Relaxed structures from a DFT study of the aqueous equilibrium [Au(H2O)4]³⁺ + C3H2O4²⁻ ⇌ [Au(C3H3O4)(OH)(H2O)2]⁺ + H2O; ligand, in any protonation state: malonate

They can include metastable forms and fragments. Learned potentials proposed many of the starting structures.

A dissolved species (1 Au, 3 C, 8 H and 7 O atoms, charge +1, singlet), relaxed in B3LYP-D4 in a continuum of water:
19
pbc="F F F"
Au 0.938 0.881 -1.379
O -1.797 -2.613 2.286
C -1.259 -1.683 1.515
O -1.741 -1.362 0.437
C -0.009 -1.086 2.13
C 0.463 0.09 1.302
O 1.037 -0.322 0.182
O 0.264 1.254 1.597
H -0.228 -0.771 3.159
H 0.757 -1.878 2.163
O 0.856 1.978 -3.122
O -1.02 0.234 -1.627
O 2.784 1.471 -1.197
H -2.597 -2.982 1.862
H 1.431 2.768 -3.09
H -0.044 2.299 -3.332
H -1.303 -0.35 -0.862
H -1.653 0.976 -1.661
H 3.121 1.098 -0.363

A dissolved species (1 Au, 3 C, 6 H and 6 O atoms, charge +1, singlet), relaxed in B3LYP-D4 in a continuum of water:
16
pbc="F F F"
Au 0.775 0.035 0.592
O 0.374 -1.318 -0.778
C -0.7 -1.243 -1.559
O -0.869 -2.115 -2.39
C -1.676 -0.104 -1.35
C -1.072 1.283 -1.271
O -0.041 1.487 -0.455
O -1.508 2.232 -1.894
H -2.427 -0.124 -2.146
H -2.189 -0.289 -0.387
O 1.646 -1.433 1.748
O 1.343 1.393 2.034
H 1.736 -2.28 1.267
H 0.769 1.349 2.826
H 1.295 2.316 1.712
H 2.544 -1.189 2.05

A dissolved species (1 Au, 3 C, 6 H and 6 O atoms, charge +1, singlet), relaxed in B3LYP-D4 in a continuum of water:
16
pbc="F F F"
Au 1.107 0.659 0.244
O 0.364 -0.57 1.599
C -0.82 -1.15 1.491
O -1.192 -1.906 2.368
C -1.722 -0.822 0.306
C -1.067 -0.782 -1.035
O 0.03 -0.222 -1.264
O -1.719 -1.343 -2
H -2.568 -1.516 0.291
H -2.121 0.198 0.479
O 1.919 1.964 -1.122
O 2.193 1.519 1.611
H -1.259 -1.243 -2.862
H 2.367 1.5 -1.857
H 2.588 2.552 -0.717
H 1.9 1.161 2.468

A dissolved species (1 Au, 3 C, 6 H and 6 O atoms, charge +1, singlet), relaxed in B3LYP-D4 in a continuum of water:
16
pbc="F F F"
Au 0.512 0.49 -0.679
O -1.433 0.524 -0.385
C -2.02 -0.234 0.538
O -3.227 -0.156 0.663
C -1.155 -1.123 1.408
C -0.154 -1.989 0.671
O 0.643 -1.42 -0.229
O -0.022 -3.179 0.886
H -1.798 -1.759 2.023
H -0.579 -0.459 2.079
O 0.469 2.492 -1.17
O 2.526 0.526 -1.116
H 3.019 1.108 -0.504
H -0.413 2.891 -1.025
H 2.941 -0.358 -1.049
H 0.689 2.646 -2.111

A dissolved species (1 Au, 3 C, 6 H and 6 O atoms, charge +1, singlet), relaxed in B3LYP-D4 in a continuum of water:
16
pbc="F F F"
Au 1.102 0.659 0.244
O 0.362 -0.58 1.591
C -0.821 -1.161 1.479
O -1.195 -1.918 2.355
C -1.719 -0.835 0.291
C -1.058 -0.79 -1.048
O 0.037 -0.223 -1.272
O -1.704 -1.352 -2.016
H -2.561 -1.534 0.271
H -2.124 0.182 0.464
O 1.914 1.972 -1.115
O 2.173 1.522 1.623
H -1.242 -1.248 -2.876
H 2.469 1.519 -1.781
H 2.489 2.635 -0.683
H 1.878 1.153 2.475

A dissolved species (1 Au, 3 C, 6 H and 6 O atoms, charge +1, singlet), relaxed in B3LYP-D4 in a continuum of water:
16
pbc="F F F"
Au 0.494 0.484 -0.682
O -1.451 0.517 -0.388
C -2.032 -0.232 0.547
O -3.238 -0.156 0.678
C -1.157 -1.109 1.419
C -0.168 -1.986 0.68
O 0.619 -1.428 -0.237
O -0.037 -3.174 0.904
H -1.794 -1.736 2.051
H -0.572 -0.437 2.074
O 0.434 2.491 -1.141
O 2.509 0.518 -1.114
H 3.002 1.091 -0.493
H -0.477 2.812 -1.296
H 2.922 -0.367 -1.058
H 0.947 2.711 -1.945

A dissolved species with 12 outer waters (1 Au, 3 C, 32 H and 19 O atoms, charge +1, singlet), relaxed in B3LYP-D4 in a continuum of water:
55
pbc="F F F"
Au 1.166 -0.898 -0.251
O -2.549 -4.347 2.528
C -1.838 -3.414 1.944
O -1.973 -3.107 0.762
C -0.841 -2.758 2.884
C -0.152 -1.618 2.17
O 0.755 -2.046 1.324
O -0.48 -0.447 2.317
H -1.373 -2.395 3.774
H -0.116 -3.525 3.198
O 1.628 0.197 -1.883
O -0.655 -1.479 -1.013
O 2.903 -0.35 0.474
H -3.208 -4.783 1.885
H 1.39 1.164 -1.646
H 1.102 -0.047 -2.749
H -1.12 -2.068 -0.358
H -1.273 -0.633 -1.157
H 2.845 -0.436 1.461
O -1.518 1.643 -3.731
H -1.027 2.501 -3.616
H -2.235 1.821 -4.358
O -0.572 -2.771 -3.525
H -0.67 -2.468 -2.598
H -1.474 -2.964 -3.824
O 1.034 2.565 -1.068
H 1.857 2.709 -0.542
H 0.34 2.331 -0.395
O 2.251 2.516 3.049
H 2.833 3.019 3.639
H 2.678 2.563 2.156
O -0.234 3.694 2.732
H -0.106 4.608 2.436
H 0.677 3.342 2.883
O -0.065 3.864 -3.203
H 0.418 3.491 -2.426
H 0.618 4.035 -3.869
O 2.769 -0.236 3.22
H 2.584 0.73 3.275
H 3.636 -0.347 3.637
O 0.418 -0.27 -4.057
H -0.333 0.371 -4.043
H 0.01 -1.168 -4
O -0.833 1.887 0.775
H -0.615 1.066 1.264
H -0.733 2.607 1.446
O -2.098 0.55 -1.302
H -1.922 0.982 -2.176
H -1.773 1.175 -0.615
O 3.235 2.34 0.512
H 3.189 1.35 0.423
H 4.141 2.594 0.281
O -4.298 -5.511 0.985
H -4.122 -6.462 0.898
H -4.271 -5.17 0.076
